Relaxed structures from a DFT study of gaseous Zr(SiH3)(OMe)3; name: trimethoxo(silyl)zirconium

They can include metastable forms and fragments. An ion may have rearranged or come apart. Learned potentials proposed many of the starting structures.

The neutral form of Zr(SiH3)(OMe)3 (3 C, 12 H, 3 O, 1 Si and 1 Zr atoms, singlet), relaxed in ωB97X-D3(BJ):
20
pbc="F F F"
Zr -0.035 -0.01 0.041
Si -1.809 -0.46 2.075
H -1.444 0.24 3.348
H -3.203 -0.006 1.762
H -1.94 -1.906 2.444
C -1.158 -1.699 -2.578
O -0.739 -1.001 -1.44
H -1.241 -1.018 -3.443
H -0.442 -2.5 -2.83
H -2.146 -2.157 -2.401
C 2.902 -1.124 1.091
O 1.633 -0.681 0.702
H 3.608 -0.278 1.154
H 3.297 -1.857 0.366
H 2.849 -1.607 2.081
C -0.024 3.26 -0.485
O -0.064 1.889 -0.209
H 1.013 3.634 -0.448
H -0.436 3.468 -1.488
H -0.621 3.815 0.258

The cation of Zr(SiH3)(OMe)3 (3 C, 12 H, 3 O, 1 Si and 1 Zr atoms, charge +1, doublet), relaxed in ωB97X-D3(BJ):
20
pbc="F F F"
Zr -0.019 0.008 0.009
Si -1.79 -2.436 0.123
H -2.338 -2.353 1.494
H -2.729 -2.166 -0.987
H -0.758 -3.468 -0.117
C -1.938 2.645 0.495
O -1.205 1.447 0.296
H -3.003 2.401 0.628
H -1.824 3.301 -0.381
H -1.57 3.162 1.394
C 2.203 -0.421 2.406
O 1.204 -0.335 1.404
H 3.199 -0.445 1.938
H 2.054 -1.342 2.989
H 2.132 0.448 3.078
C 1.305 -0.085 -3.009
O 0.675 -0.141 -1.739
H 2.395 -0.172 -2.887
H 1.064 0.867 -3.503
H 0.943 -0.918 -3.63

The anion of Zr(SiH3)(OMe)3 (3 C, 12 H, 3 O, 1 Si and 1 Zr atoms, charge -1, doublet), relaxed in ωB97X-D3(BJ):
20
pbc="F F F"
Zr 0.278 0.061 -0.441
Si -0.954 -0.246 2.032
H -0.26 0.317 3.258
H -2.328 0.401 2.194
H -1.276 -1.652 2.502
C -2.394 -1.692 -1.144
O -1.125 -1.145 -1.195
H -3.121 -1.101 -1.74
H -2.404 -2.725 -1.549
H -2.782 -1.74 -0.106
C 3.155 -1.218 -1.438
O 1.978 -0.502 -1.331
H 2.982 -2.238 -1.843
H 3.66 -1.339 -0.457
H 3.875 -0.714 -2.118
C 0.133 3.131 0.691
O 0.52 1.991 0.009
H -0.387 2.888 1.64
H 1.009 3.764 0.946
H -0.558 3.757 0.088

The neutral form of Zr(SiH3)(OMe)2 (2 C, 9 H, 2 O, 1 Si and 1 Zr atoms, doublet), relaxed in ωB97X-D3(BJ):
15
pbc="F F F"
Zr -0.224 -0.348 0.069
Si -2.202 0.069 1.967
H -1.681 0.478 3.311
H -3.196 1.125 1.592
H -3.028 -1.156 2.235
C -0.771 0.733 -3.011
O -0.636 0.234 -1.708
H 0.178 0.637 -3.567
H -1.552 0.174 -3.553
H -1.058 1.797 -2.986
C 2.882 -0.752 1.142
O 1.539 -0.644 0.757
H 3.152 0.07 1.826
H 3.546 -0.709 0.262
H 3.052 -1.709 1.664

The cation of Zr(SiH3)(OMe)2 (2 C, 9 H, 2 O, 1 Si and 1 Zr atoms, charge +1, singlet), relaxed in ωB97X-D3(BJ):
15
pbc="F F F"
Zr -0.279 -1.413 0.07
Si -1.774 -0.006 1.801
H -1.486 -0.432 3.197
H -1.401 1.421 1.619
H -3.22 -0.194 1.503
C -0.915 0.362 -2.577
O -0.77 -0.537 -1.477
H -1.65 1.133 -2.307
H 0.056 0.827 -2.8
H -1.27 -0.204 -3.45
C 2.603 -0.156 0.895
O 1.383 -0.855 0.644
H 2.466 0.485 1.777
H 2.859 0.457 0.019
H 3.398 -0.89 1.086

The anion of Zr(SiH3)(OMe)2 (2 C, 9 H, 2 O, 1 Si and 1 Zr atoms, charge -1, triplet), relaxed in ωB97X-D3(BJ):
15
pbc="F F F"
Zr -0.133 -0.007 -0.07
Si -2.178 -0.096 1.755
H -1.989 -0.743 3.122
H -2.59 1.304 2.185
H -3.539 -0.679 1.405
C 1.151 3.056 -0.59
O 0.592 1.818 -0.351
H 1.08 3.34 -1.661
H 2.227 3.084 -0.315
H 0.644 3.852 -0.007
C 0.958 -3.011 -1.105
O 0.448 -1.82 -0.631
H 0.42 -3.882 -0.678
H 0.876 -3.084 -2.21
H 2.032 -3.132 -0.848
